Relaxed surfaces of AlGeFe4 (F-43m)

Miller indices refer to the conventional cell with roughly a = 6.8 Å. A slab's termination, or an adsorbate's site, needn't be the most stable one. Unless it was free, the lattice is the bulk crystal's, which may come from another functional.

A (110) slab (5 Al, 20 Fe and 5 Ge atoms, net moment 51 μB), relaxed in r2SCAN with the first 12 atoms held:
30
Lattice="4.8332 0 0 0 6.8352 0 0 0 25.0163" pbc="T T F"
Fe 0 2.562 10.693
Fe 2.417 5.98 10.696
Al 0 0 11.903
Ge 2.417 1.709 11.903
Fe 1.21 4.273 11.903
Fe 3.623 4.273 11.903
Fe 0 2.562 13.113
Fe 2.417 5.98 13.11
Fe 1.207 0.855 14.32
Fe 3.626 0.855 14.32
Al 2.417 3.418 14.32
Ge 0 5.126 14.32
Al 0 0.791 7.019
Ge 2.417 3.759 7.044
Fe 2.417 1.356 7.438
Fe 1.269 5.722 7.992
Fe 3.564 5.722 7.992
Fe 0 3.026 8.186
Fe 1.193 0.86 9.425
Fe 3.641 0.86 9.425
Al 2.417 3.363 9.639
Ge 0 5.038 9.899
Fe 0 2.605 15.55
Fe 2.417 6.055 15.63
Fe 2.417 1.635 16.433
Al 0 0.073 16.56
Fe 1.216 4.33 16.762
Fe 3.618 4.33 16.762
Fe 0 2.385 17.897
Ge 2.417 3.065 18.496

A (111) slab (3 Al, 12 Fe and 3 Ge atoms, net moment 31.6 μB), relaxed in r2SCAN with the first 8 atoms held:
18
Lattice="4.8332 0 0 -2.4166 4.1857 0 0 0 25.4838" pbc="T T F"
Ge 0 0 10.521
Fe 2.417 1.395 11.016
Al 0 2.79 11.508
Fe 1.21 0.699 12.987
Fe 3.623 0.699 12.987
Fe 2.417 2.789 12.987
Ge 0 2.79 14.467
Fe 0 0 14.963
Fe 0 2.79 7.092
Al 0 0 7.806
Fe 2.417 0 9.008
Fe -1.209 2.093 9.008
Fe 1.209 2.093 9.008
Al 2.417 1.395 15.299
Fe 0 1.407 16.955
Fe -1.198 3.482 16.955
Fe 1.198 3.482 16.955
Ge 2.417 1.395 17.892

A (211) slab (16 Al, 64 Fe and 16 Ge atoms, net moment 167.3 μB), relaxed in r2SCAN with the first 28 atoms held:
96
Lattice="9.6665 0 0 0 11.839 0 0 0 25.3019" pbc="T T F"
Fe 1.207 2.467 11.256
Fe 3.626 2.467 11.256
Fe 6.04 2.467 11.256
Fe 8.46 2.467 11.256
Fe 2.417 0.491 11.954
Fe 7.25 0.491 11.954
Ge 2.417 4.933 11.954
Ge 7.25 4.933 11.954
Fe 0 6.413 11.956
Fe 4.833 6.413 11.956
Al 2.417 7.893 11.954
Al 7.25 7.893 11.954
Fe 1.21 10.36 12.651
Fe 3.623 10.36 12.651
Fe 6.043 10.36 12.651
Fe 8.457 10.36 12.651
Ge 0 0.987 13.349
Ge 4.833 0.987 13.349
Al 0 3.946 13.349
Al 4.833 3.946 13.349
Fe 0 8.384 13.349
Fe 4.833 8.384 13.349
Fe 2.417 2.467 13.351
Fe 7.25 2.467 13.351
Fe 1.207 6.413 14.046
Fe 3.626 6.413 14.046
Fe 6.04 6.413 14.046
Fe 8.46 6.413 14.046
Ge 2.432 0.183 7.079
Ge 7.265 0.183 7.079
Fe 0.011 0.497 7.799
Fe 4.844 0.497 7.799
Fe 2.428 6.127 7.862
Fe 7.261 6.127 7.862
Ge 0.009 4.989 8.09
Ge 4.842 4.989 8.09
Al 0.005 7.94 8.153
Al 4.838 7.94 8.153
Fe 1.191 10.347 8.415
Fe 3.658 10.348 8.425
Fe 6.024 10.347 8.415
Fe 8.491 10.348 8.425
Fe 0.005 2.486 9.115
Fe 4.838 2.486 9.115
Fe 2.421 8.344 9.091
Fe 7.254 8.344 9.091
Fe 2.41 1.004 9.408
Fe 7.243 1.004 9.408
Al 2.415 3.883 9.371
Al 7.248 3.883 9.371
Fe 1.234 6.406 9.9
Fe 3.603 6.4 9.894
Fe 6.067 6.406 9.9
Fe 8.436 6.4 9.894
Al 4.823 0.099 10.493
Al 9.657 0.099 10.493
Fe 2.406 10.399 10.498
Fe 7.239 10.399 10.498
Fe 0 4.421 10.63
Fe 4.834 4.421 10.63
Ge 4.83 8.983 10.652
Ge 9.663 8.983 10.652
Ge 2.312 8.944 14.281
Ge 7.145 8.944 14.281
Al 2.512 0.11 14.568
Al 7.345 0.11 14.568
Fe 2.524 4.402 14.745
Fe 7.358 4.402 14.745
Fe 4.658 10.053 15.006
Fe 9.491 10.053 15.006
Fe 3.83 2.299 15.32
Fe 8.663 2.299 15.32
Fe 1.362 2.484 15.632
Fe 6.195 2.484 15.632
Fe 4.717 5.211 15.883
Fe 9.55 5.211 15.883
Fe 3.435 7.883 16.032
Fe 8.269 7.883 16.032
Fe 0.254 0.255 16.146
Fe 5.087 0.255 16.146
Al 0.948 7.878 16.431
Al 5.781 7.878 16.431
Fe 1.992 10.268 16.414
Fe 6.825 10.268 16.414
Fe 2.295 5.807 16.567
Fe 7.128 5.807 16.567
Ge 2.73 0.766 17.285
Ge 7.563 0.766 17.285
Fe 4.38 9.949 17.308
Fe 9.213 9.949 17.308
Al 3.215 3.553 17.357
Al 8.048 3.553 17.357
Fe 0.307 1.94 17.776
Fe 5.14 1.94 17.776
Ge 0.86 4.307 17.952
Ge 5.693 4.307 17.952
